Relaxed structures: Fm-3m Co2FeAl(111) on P-3m1 MgI2(0001)

1 cell of Co2FeAl(111) on 1 of MgI2(0001), with [1-10] along [11-20]; the film is strained by +4.1% and +4.1% in the plane and −4.5% along its normal. The learned potential PET-MAD placed the film on the substrate, for up to three pairs of terminations. DFT then relaxed up to 6 Å on each side of the interface, with the rest of the substrate held and the rest of the film rigid, and the same atoms of each slab alone.

The interface (4 Al, 8 Co, 4 Fe, 6 I and 3 Mg atoms), relaxed in r2SCAN+rVV10:
25
Lattice="4.1553 0 0 -2.0777 3.5986 0 0 0 44.8" pbc="T T F"
I 2.075 1.196 6.819
Mg 2.073 3.593 8.473
I -0.005 2.395 10.133
I 2.078 1.2 13.653
Mg 0 0 15.319
I 0 2.399 16.985
I 2.07 1.218 20.466
Mg -0.008 0.019 22.128
I -0.009 2.423 23.809
Co -0.025 2.589 26.553
Fe 2.054 1.373 27.308
Co -0.023 0.167 27.907
Al -0.022 2.565 28.88
Co 2.057 1.367 29.646
Fe -0.02 0.167 30.434
Co -0.019 2.567 31.25
Al 2.062 1.365 32.09
Co -0.016 0.166 32.868
Fe -0.016 2.565 33.646
Co 2.062 1.365 34.423
Al -0.016 0.166 35.201
Co -0.016 2.565 35.978
Fe 2.062 1.365 36.756
Co -0.016 0.166 37.534
Al -0.016 2.565 38.311

The strained slab of Fm-3m Co2FeAl(111) alone (4 Al, 8 Co and 4 Fe atoms), relaxed in r2SCAN+rVV10:
16
Lattice="4.1553 0 0 -2.0777 3.5986 0 0 0 25.6" pbc="T T F"
Co -0.03 2.584 6.86
Fe 2.047 1.385 7.655
Co -0.031 0.185 8.223
Al -0.029 2.584 9.192
Co 2.05 1.383 9.973
Fe -0.028 0.184 10.756
Co -0.029 2.583 11.573
Al 2.053 1.382 12.411
Co -0.025 0.182 13.189
Fe -0.025 2.581 13.966
Co 2.053 1.382 14.744
Al -0.025 0.182 15.522
Co -0.025 2.581 16.299
Fe 2.053 1.382 17.077
Co -0.025 0.182 17.855
Al -0.025 2.581 18.632

The interface (4 Al, 8 Co, 4 Fe, 6 I and 3 Mg atoms), relaxed in r2SCAN+rVV10:
25
Lattice="4.1553 0 0 -2.0777 3.5986 0 0 0 44.8" pbc="T T F"
I 2.075 1.196 6.764
Mg 2.073 3.593 8.418
I -0.005 2.395 10.079
I 2.078 1.2 13.599
Mg 0 0 15.264
I 0 2.399 16.93
I 2.115 1.262 20.401
Mg 0.039 0.067 22.059
I 0.042 2.469 23.727
Fe 0.06 2.504 26.485
Co 0.059 0.107 27.131
Al 2.138 1.307 27.892
Co 0.061 2.508 28.732
Fe 0.061 0.109 29.58
Co 2.139 1.308 30.344
Al 0.06 2.509 31.156
Co 0.06 0.11 31.994
Fe 2.138 1.31 32.772
Co 0.06 2.509 33.55
Al 0.06 0.11 34.327
Co 2.138 1.31 35.105
Fe 0.06 2.509 35.883
Co 0.06 0.11 36.66
Al 2.138 1.31 37.438
Co 0.06 2.509 38.215

The strained slab of Fm-3m Co2FeAl(111) alone (4 Al, 8 Co and 4 Fe atoms), relaxed in r2SCAN+rVV10:
16
Lattice="4.1553 0 0 -2.0777 3.5986 0 0 0 25.6" pbc="T T F"
Fe 0.072 2.517 6.898
Co 0.072 0.118 7.567
Al 2.151 1.316 8.308
Co 0.074 2.514 9.145
Fe 0.071 0.119 9.999
Co 2.147 1.32 10.76
Al 0.069 2.52 11.576
Co 0.069 0.12 12.411
Fe 2.147 1.319 13.189
Co 0.069 2.519 13.966
Al 0.069 0.12 14.744
Co 2.147 1.319 15.522
Fe 0.069 2.519 16.299
Co 0.069 0.12 17.077
Al 2.147 1.319 17.855
Co 0.069 2.519 18.632

The interface (4 Al, 8 Co, 4 Fe, 6 I and 3 Mg atoms), relaxed in r2SCAN+rVV10:
25
Lattice="4.1553 0 0 -2.0777 3.5986 0 0 0 44.8" pbc="T T F"
I 2.075 1.196 6.509
Mg 2.073 3.593 8.163
I -0.005 2.395 9.824
I 2.078 1.2 13.344
Mg 0 0 15.01
I 0 2.399 16.675
I 2.081 1.212 20.134
Mg 0.005 0.014 21.791
I 0.005 2.414 23.449
Al 0.041 2.433 26.742
Co 2.12 1.233 27.452
Fe 0.042 0.034 28.139
Co 0.044 2.432 29.073
Al 2.123 1.232 29.844
Co 0.047 0.031 30.61
Fe 0.048 2.43 31.431
Co 2.126 1.23 32.266
Al 0.048 0.03 33.043
Co 0.048 2.429 33.821
Fe 2.126 1.23 34.599
Co 0.048 0.03 35.376
Al 0.048 2.429 36.154
Co 2.126 1.23 36.931
Fe 0.048 0.03 37.709
Co 0.048 2.429 38.487

The strained slab of Fm-3m Co2FeAl(111) alone (4 Al, 8 Co and 4 Fe atoms), relaxed in r2SCAN+rVV10:
16
Lattice="4.1553 0 0 -2.0777 3.5986 0 0 0 25.6" pbc="T T F"
Al 0.039 2.435 6.876
Co 2.115 1.237 7.58
Fe 0.038 0.037 8.303
Co 0.038 2.436 9.212
Al 2.118 1.235 9.988
Co 0.041 0.035 10.749
Fe 0.043 2.433 11.584
Co 2.121 1.234 12.411
Al 0.043 0.034 13.189
Co 0.043 2.433 13.966
Fe 2.121 1.234 14.744
Co 0.043 0.034 15.522
Al 0.043 2.433 16.299
Co 2.121 1.234 17.077
Fe 0.043 0.034 17.855
Co 0.043 2.433 18.632
